Relaxed structures from a DFT study of WCl5 adsorbed on α-cristobalite SiO2(101) with 4.9 single silanols per nm²

They can include metastable forms and reference structures, such as a clean host or a free molecule. Learned potentials proposed many of the starting structures, and made any amorphous part.

A slab (Cl5H16O64Si32W, net moment 1 μB), relaxed in r2SCAN+rVV10 with the first 40 atoms held:
118
Lattice="12.8567 0 0 -2.0524 12.6918 0 0 0 29" pbc="T T F"
H 7.08 2.814 5
H 3.353 5.987 5
H -0.375 9.16 5
H 8.755 12.333 5
H 1.73 0.184 5.474
H 10.859 3.357 5.474
H 7.132 6.53 5.474
H 3.405 9.703 5.474
O 5.86 1.102 6.332
O 2.133 4.275 6.332
O 11.262 7.448 6.332
O 7.535 10.621 6.332
Si 6.589 2.542 6.355
Si 2.862 5.715 6.355
Si -0.866 8.888 6.355
Si 8.264 12.061 6.355
Si 2.254 0.294 6.843
O 9.267 0.518 6.773
Si 11.383 3.467 6.843
O 5.539 3.691 6.773
Si 7.656 6.64 6.843
O 1.812 6.864 6.773
Si 3.929 9.813 6.843
O 10.941 10.037 6.773
O 0 2.816 6.898
O 9.129 5.989 6.898
O 5.402 9.162 6.898
O 1.675 12.335 6.898
Si 5.232 0.017 7.345
O 2.383 1.84 7.29
Si 1.505 3.19 7.345
O 11.512 5.013 7.29
Si 10.634 6.363 7.345
O 7.785 8.186 7.29
Si 6.907 9.536 7.345
O 4.058 11.358 7.29
O 7.806 2.577 7.414
O 4.078 5.75 7.414
O 0.351 8.923 7.414
O 9.48 12.096 7.414
Si 5.378 4.889 7.849
Si 9.106 1.718 7.853
O 10.406 2.676 7.863
O 6.675 5.852 7.865
Si 1.653 8.065 7.852
O 2.955 9.021 7.864
Si 10.779 11.237 7.853
O -0.776 12.192 7.863
O 5.261 0.682 8.811
O 1.507 3.834 8.826
O 10.656 7.013 8.82
O 6.886 10.185 8.822
O 5.193 4.284 9.335
O 10.579 10.654 9.348
O 8.926 1.139 9.35
O 1.499 7.484 9.353
Si 4.571 0.453 10.246
O 9.175 5.386 10.245
O 1.728 11.733 10.201
O 0.056 2.218 10.296
Si 0.853 3.627 10.285
Si 9.977 6.792 10.262
Si 6.257 10.008 10.29
O 5.5 8.571 10.362
O 3.544 1.655 10.567
O -0.136 4.859 10.624
O 8.97 8.017 10.578
O 5.238 11.201 10.643
Si 9.406 1.378 10.882
Si 5.676 4.488 10.866
Si 1.945 7.751 10.889
Si 11.075 10.883 10.876
O 10.865 0.75 11.146
O 7.154 3.908 11.12
O -0.308 10.274 11.103
O 9.547 2.952 11.214
O 5.779 6.071 11.191
O 3.414 7.14 11.199
O 2.082 9.325 11.194
O -1.665 12.452 11.218
Si 1.23 10.688 11.34
O 5.722 0.48 11.379
Si 12.411 1.133 11.4
O 2.032 3.655 11.395
Si 8.695 4.312 11.368
O 11.13 6.811 11.395
Si 4.971 7.437 11.376
O 7.46 10.058 11.364
Si 3.333 2.757 11.739
Si 8.745 9.144 11.721
O 8.333 0.638 11.84
O 4.635 3.715 11.823
Si -0.383 5.99 11.763
O 0.876 7.003 11.837
O 10.043 10.094 11.849
Si 5 12.344 11.781
O 8.909 4.97 12.84
O 1.441 11.381 12.797
O -0.227 1.738 12.888
O 5.344 7.998 12.915
H 6.299 8.222 13.021
O 2.97 2.026 13.145
O 8.266 8.425 13.107
H 0.682 1.744 13.216
H 9.797 4.9 13.213
O -0.727 5.323 13.203
H 2.313 11.273 13.202
O 4.618 11.699 13.213
H 3.384 1.177 13.335
H 8.677 7.603 13.396
H -0.095 4.721 13.604
H 5.21 11.151 13.744
Cl 3.504 5.688 14.234
Cl 2.842 8.879 14.336
W 4.607 7.579 14.984
Cl 6.551 6.38 15.079
Cl 5.807 9.537 15.484
Cl 3.932 7.279 17.102

A slab (Cl5H16O64Si32W, net moment 1 μB), relaxed in r2SCAN+rVV10 with the first 40 atoms held:
118
Lattice="12.8567 0 0 -2.0524 12.6918 0 0 0 29" pbc="T T F"
H 7.08 2.814 5
H 3.353 5.987 5
H -0.375 9.16 5
H 8.755 12.333 5
H 1.73 0.184 5.474
H 10.859 3.357 5.474
H 7.132 6.53 5.474
H 3.405 9.703 5.474
O 5.86 1.102 6.332
O 2.133 4.275 6.332
O 11.262 7.448 6.332
O 7.535 10.621 6.332
Si 6.589 2.542 6.355
Si 2.862 5.715 6.355
Si -0.866 8.888 6.355
Si 8.264 12.061 6.355
Si 2.254 0.294 6.843
O 9.267 0.518 6.773
Si 11.383 3.467 6.843
O 5.539 3.691 6.773
Si 7.656 6.64 6.843
O 1.812 6.864 6.773
Si 3.929 9.813 6.843
O 10.941 10.037 6.773
O 0 2.816 6.898
O 9.129 5.989 6.898
O 5.402 9.162 6.898
O 1.675 12.335 6.898
Si 5.232 0.017 7.345
O 2.383 1.84 7.29
Si 1.505 3.19 7.345
O 11.512 5.013 7.29
Si 10.634 6.363 7.345
O 7.785 8.186 7.29
Si 6.907 9.536 7.345
O 4.058 11.358 7.29
O 7.806 2.577 7.414
O 4.078 5.75 7.414
O 0.351 8.923 7.414
O 9.48 12.096 7.414
Si 10.78 11.235 7.849
Si 9.108 1.719 7.851
O 10.41 2.675 7.864
Si 5.377 4.89 7.853
O 6.679 5.846 7.863
Si 1.651 8.065 7.853
O 2.952 9.022 7.862
O -0.779 12.198 7.865
O 5.257 0.666 8.821
O 1.488 3.839 8.822
O 10.665 7.027 8.812
O 6.905 10.178 8.828
O 5.177 4.303 9.346
O 1.47 7.486 9.35
O 10.594 10.631 9.335
O 8.954 1.137 9.351
O 9.182 5.386 10.199
Si 9.975 6.796 10.246
O 1.728 11.724 10.242
Si 4.58 0.439 10.263
Si 0.862 3.657 10.29
O 5.465 8.561 10.306
Si 6.259 9.972 10.291
O 0.108 2.218 10.358
O 3.57 1.662 10.581
O -0.161 4.847 10.645
O 8.951 7.999 10.57
O 5.271 11.203 10.636
Si 9.407 1.406 10.883
Si 5.677 4.529 10.873
Si 1.955 7.718 10.88
Si 11.083 10.83 10.865
O 7.15 3.919 11.096
O 3.414 7.086 11.137
O -0.295 10.247 11.11
O 10.875 0.792 11.187
O 9.546 2.98 11.189
O 5.795 6.098 11.214
O 2.097 9.29 11.219
O -1.668 12.412 11.195
Si 8.687 4.338 11.337
O 5.731 0.457 11.397
Si 12.432 1.087 11.372
O 2.063 3.705 11.366
O 11.128 6.819 11.379
Si 4.959 7.469 11.402
O 7.444 10.001 11.395
Si 1.244 10.65 11.364
Si 3.347 2.79 11.723
Si 8.742 9.102 11.742
O 8.339 0.663 11.835
O 4.646 3.739 11.848
Si -0.398 5.992 11.78
O 0.883 6.977 11.839
O 10.046 10.056 11.825
Si 5.029 12.34 11.77
O 8.896 5.027 12.795
O 1.45 11.313 12.836
O -0.064 1.651 12.912
O 5.163 8.06 12.896
H 0.889 1.875 13.026
O 2.869 2.071 13.109
O 8.379 8.373 13.149
H 9.767 4.918 13.201
O -0.778 5.349 13.214
H 6.071 8.091 13.226
H 2.329 11.229 13.227
O 4.697 11.693 13.22
H 8.793 7.524 13.34
H 3.276 1.244 13.389
H -0.178 4.809 13.743
H 5.377 11.195 13.68
Cl 8.84 12.052 14.205
Cl 10.289 2.523 14.34
W 12.051 1.215 14.979
Cl -0.94 12.672 15.052
Cl 0.378 3.171 15.506
Cl 11.427 0.872 17.109

A slab (Cl5H16O64Si32W, net moment 1 μB), relaxed in r2SCAN+rVV10 with the first 40 atoms held:
118
Lattice="12.8567 0 0 -2.0524 12.6918 0 0 0 29" pbc="T T F"
H 7.08 2.814 5
H 3.353 5.987 5
H -0.375 9.16 5
H 8.755 12.333 5
H 1.73 0.184 5.474
H 10.859 3.357 5.474
H 7.132 6.53 5.474
H 3.405 9.703 5.474
O 5.86 1.102 6.332
O 2.133 4.275 6.332
O 11.262 7.448 6.332
O 7.535 10.621 6.332
Si 6.589 2.542 6.355
Si 2.862 5.715 6.355
Si -0.866 8.888 6.355
Si 8.264 12.061 6.355
Si 2.254 0.294 6.843
O 9.267 0.518 6.773
Si 11.383 3.467 6.843
O 5.539 3.691 6.773
Si 7.656 6.64 6.843
O 1.812 6.864 6.773
Si 3.929 9.813 6.843
O 10.941 10.037 6.773
O 0 2.816 6.898
O 9.129 5.989 6.898
O 5.402 9.162 6.898
O 1.675 12.335 6.898
Si 5.232 0.017 7.345
O 2.383 1.84 7.29
Si 1.505 3.19 7.345
O 11.512 5.013 7.29
Si 10.634 6.363 7.345
O 7.785 8.186 7.29
Si 6.907 9.536 7.345
O 4.058 11.358 7.29
O 7.806 2.577 7.414
O 4.078 5.75 7.414
O 0.351 8.923 7.414
O 9.48 12.096 7.414
Si 5.381 4.894 7.849
Si 9.101 1.716 7.851
O 10.407 2.669 7.865
O 6.681 5.849 7.864
Si 1.651 8.068 7.859
O 2.955 9.019 7.863
Si 10.776 11.239 7.853
O -0.773 12.19 7.864
O 5.286 0.656 8.822
O 1.516 3.792 8.848
O 10.655 6.994 8.827
O 6.937 10.174 8.823
O 8.86 1.133 9.335
O 5.202 4.321 9.35
O 1.466 7.535 9.376
O 10.557 10.685 9.354
Si 4.62 0.343 10.247
O 0.03 2.128 10.248
O 9.241 5.29 10.245
O 5.513 8.472 10.225
O 1.788 11.617 10.166
Si 0.85 3.522 10.294
Si 10.002 6.72 10.274
Si 6.276 9.902 10.263
O 3.564 1.523 10.588
O 8.97 7.913 10.622
O 5.239 11.088 10.606
O -0.114 4.755 10.672
Si 9.369 1.298 10.863
Si 5.691 4.516 10.882
Si 1.942 7.714 10.918
Si 11.046 10.86 10.888
O 10.832 0.642 11.015
O 7.157 3.904 11.128
O 3.421 7.115 11.137
O -0.325 10.255 11.055
O 9.518 2.857 11.26
O 5.777 6.069 11.298
Si 1.205 10.651 11.338
O -1.696 12.412 11.332
O 5.746 0.366 11.4
Si 12.342 1.085 11.374
O 2.026 3.46 11.416
Si 8.714 4.249 11.381
O 11.172 6.75 11.387
Si 4.972 7.465 11.383
O 2.035 9.27 11.365
O 7.438 9.924 11.387
Si 3.397 2.679 11.694
O 8.33 0.522 11.829
O 4.625 3.698 11.793
Si -0.367 5.905 11.79
Si 8.747 9.05 11.757
O 10.029 10.034 11.835
Si 5.021 12.2 11.767
O 0.908 6.898 11.853
O 1.336 11.493 12.738
O 12.454 1.841 12.795
O 8.937 4.924 12.845
O 5.2 8.178 12.831
H 3.248 0.849 13.019
O 3.31 1.821 13.139
H 9.828 4.847 13.215
O -0.747 5.26 13.228
H 6.095 8.113 13.194
O 8.381 8.353 13.18
O 4.707 11.474 13.182
H 5.01 10.566 13.296
H 2.132 11.366 13.27
H 8.8 7.513 13.394
H 0.071 1.464 13.551
H -0.156 4.604 13.617
Cl 2.16 4.18 14.566
Cl 5.388 3.358 14.92
W 3.374 2.343 15.284
Cl 1.363 1.115 15.363
Cl 4.461 0.323 15.456
Cl 3.306 2.916 17.445

A slab (Cl5H16O64Si32W, net moment 1 μB), relaxed in r2SCAN+rVV10 with the first 40 atoms held:
118
Lattice="12.8567 0 0 -2.0524 12.6918 0 0 0 29" pbc="T T F"
H 7.08 2.814 5
H 3.353 5.987 5
H -0.375 9.16 5
H 8.755 12.333 5
H 1.73 0.184 5.474
H 10.859 3.357 5.474
H 7.132 6.53 5.474
H 3.405 9.703 5.474
O 5.86 1.102 6.332
O 2.133 4.275 6.332
O 11.262 7.448 6.332
O 7.535 10.621 6.332
Si 6.589 2.542 6.355
Si 2.862 5.715 6.355
Si -0.866 8.888 6.355
Si 8.264 12.061 6.355
Si 2.254 0.294 6.843
O 9.267 0.518 6.773
Si 11.383 3.467 6.843
O 5.539 3.691 6.773
Si 7.656 6.64 6.843
O 1.812 6.864 6.773
Si 3.929 9.813 6.843
O 10.941 10.037 6.773
O 0 2.816 6.898
O 9.129 5.989 6.898
O 5.402 9.162 6.898
O 1.675 12.335 6.898
Si 5.232 0.017 7.345
O 2.383 1.84 7.29
Si 1.505 3.19 7.345
O 11.512 5.013 7.29
Si 10.634 6.363 7.345
O 7.785 8.186 7.29
Si 6.907 9.536 7.345
O 4.058 11.358 7.29
O 7.806 2.577 7.414
O 4.078 5.75 7.414
O 0.351 8.923 7.414
O 9.48 12.096 7.414
Si 5.381 4.894 7.849
Si 9.101 1.716 7.851
O 10.407 2.669 7.865
O 6.681 5.849 7.864
Si 1.651 8.068 7.859
O 2.956 9.019 7.863
Si 10.776 11.239 7.853
O -0.772 12.189 7.865
O 5.286 0.655 8.822
O 1.518 3.792 8.847
O 10.655 6.995 8.826
O 6.937 10.174 8.823
O 8.86 1.133 9.335
O 5.202 4.322 9.35
O 1.465 7.538 9.377
O 10.554 10.686 9.354
Si 4.622 0.34 10.248
O 0.034 2.127 10.248
O 9.243 5.289 10.243
O 5.514 8.47 10.226
O 1.792 11.613 10.167
Si 0.852 3.521 10.294
Si 10.003 6.72 10.272
Si 6.277 9.9 10.264
O 3.564 1.519 10.588
O 8.969 7.911 10.622
O 5.239 11.085 10.607
O -0.114 4.753 10.671
Si 9.37 1.298 10.862
Si 5.692 4.515 10.882
Si 1.94 7.713 10.92
Si 11.045 10.859 10.887
O 10.834 0.642 11.014
O -0.326 10.254 11.049
O 7.159 3.906 11.128
O 3.42 7.116 11.136
O 9.52 2.856 11.26
O 5.774 6.067 11.302
Si 1.203 10.65 11.338
O -1.696 12.41 11.334
O 5.748 0.365 11.4
Si 12.344 1.084 11.373
O 2.03 3.461 11.414
Si 8.716 4.25 11.38
O 11.173 6.751 11.385
Si 4.971 7.465 11.384
O 2.031 9.268 11.373
O 7.44 9.924 11.387
Si 3.398 2.676 11.693
O 8.333 0.521 11.829
O 4.628 3.693 11.793
Si -0.368 5.902 11.788
Si 8.747 9.048 11.757
O 10.03 10.031 11.835
Si 5.023 12.199 11.769
O 0.908 6.893 11.854
O 1.325 11.499 12.736
O 12.458 1.843 12.794
O 8.943 4.926 12.842
O 5.199 8.178 12.831
H 3.243 0.846 13.014
O 3.306 1.818 13.137
H 9.836 4.857 13.206
O -0.754 5.251 13.222
H 6.093 8.113 13.196
O 8.381 8.351 13.181
O 4.715 11.474 13.185
H 5.01 10.563 13.296
H 2.108 11.365 13.285
H 8.798 7.51 13.393
H 0.062 1.457 13.553
H -0.178 4.575 13.598
Cl 2.105 4.141 14.585
Cl 5.345 3.381 14.939
Cl 1.367 1.048 15.342
W 3.351 2.322 15.287
Cl 4.481 0.323 15.441
Cl 3.261 2.869 17.453

A slab (Cl5H16O64Si32W, net moment 1 μB), relaxed in r2SCAN+rVV10 with the first 40 atoms held:
118
Lattice="12.8567 0 0 -2.0524 12.6918 0 0 0 29" pbc="T T F"
H 7.08 2.814 5
H 3.353 5.987 5
H -0.375 9.16 5
H 8.755 12.333 5
H 1.73 0.184 5.474
H 10.859 3.357 5.474
H 7.132 6.53 5.474
H 3.405 9.703 5.474
O 5.86 1.102 6.332
O 2.133 4.275 6.332
O 11.262 7.448 6.332
O 7.535 10.621 6.332
Si 6.589 2.542 6.355
Si 2.862 5.715 6.355
Si -0.866 8.888 6.355
Si 8.264 12.061 6.355
Si 2.254 0.294 6.843
O 9.267 0.518 6.773
Si 11.383 3.467 6.843
O 5.539 3.691 6.773
Si 7.656 6.64 6.843
O 1.812 6.864 6.773
Si 3.929 9.813 6.843
O 10.941 10.037 6.773
O 0 2.816 6.898
O 9.129 5.989 6.898
O 5.402 9.162 6.898
O 1.675 12.335 6.898
Si 5.232 0.017 7.345
O 2.383 1.84 7.29
Si 1.505 3.19 7.345
O 11.512 5.013 7.29
Si 10.634 6.363 7.345
O 7.785 8.186 7.29
Si 6.907 9.536 7.345
O 4.058 11.358 7.29
O 7.806 2.577 7.414
O 4.078 5.75 7.414
O 0.351 8.923 7.414
O 9.48 12.096 7.414
Si 10.78 11.235 7.849
Si 9.108 1.719 7.852
O 10.41 2.675 7.864
Si 5.377 4.891 7.853
O 6.679 5.846 7.863
Si 1.651 8.065 7.853
O 2.952 9.022 7.862
O -0.779 12.198 7.865
O 5.255 0.667 8.82
O 1.486 3.838 8.822
O 10.662 7.028 8.812
O 6.907 10.178 8.827
O 5.177 4.305 9.347
O 10.595 10.631 9.335
O 8.953 1.137 9.352
O 1.471 7.486 9.35
O 9.181 5.386 10.202
Si 9.972 6.797 10.247
O 1.722 11.729 10.241
Si 4.575 0.443 10.261
Si 0.856 3.659 10.29
O 5.461 8.562 10.3
Si 6.256 9.973 10.288
O 0.099 2.223 10.36
O 3.567 1.667 10.578
O -0.163 4.852 10.643
O 8.947 8 10.57
O 5.267 11.204 10.627
Si 9.401 1.404 10.887
Si 5.673 4.533 10.875
Si 1.952 7.722 10.881
Si 11.08 10.833 10.866
O 7.146 3.924 11.103
O 3.411 7.092 11.143
O -0.299 10.252 11.118
O 10.869 0.792 11.194
O 9.538 2.979 11.193
O 5.791 6.102 11.216
O 2.094 9.295 11.216
O -1.673 12.416 11.193
Si 8.684 4.34 11.34
O 5.727 0.461 11.395
Si 12.426 1.09 11.374
O 2.057 3.707 11.367
O 11.125 6.823 11.379
Si 4.957 7.475 11.402
O 7.438 10.002 11.394
Si 1.242 10.655 11.366
Si 3.343 2.793 11.722
Si 8.737 9.104 11.741
O 8.332 0.658 11.836
O 4.641 3.744 11.848
Si -0.401 5.996 11.779
O 0.879 6.981 11.84
O 10.04 10.059 11.823
Si 5.021 12.336 11.764
O 8.896 5.03 12.798
O 1.455 11.318 12.836
O -0.064 1.651 12.914
O 5.171 8.073 12.892
H 0.89 1.875 13.026
O 2.866 2.072 13.108
O 8.373 8.375 13.148
H 9.769 4.924 13.2
O -0.782 5.35 13.213
H 6.079 8.088 13.221
H 2.34 11.243 13.215
O 4.68 11.676 13.207
H 8.789 7.528 13.342
H 3.276 1.247 13.388
H 5.333 11.116 13.635
H -0.185 4.808 13.742
Cl 8.856 12.048 14.218
Cl 10.289 2.521 14.341
W 12.055 1.221 14.983
Cl -0.929 12.689 15.062
Cl 0.378 3.184 15.503
Cl 11.424 0.886 17.111
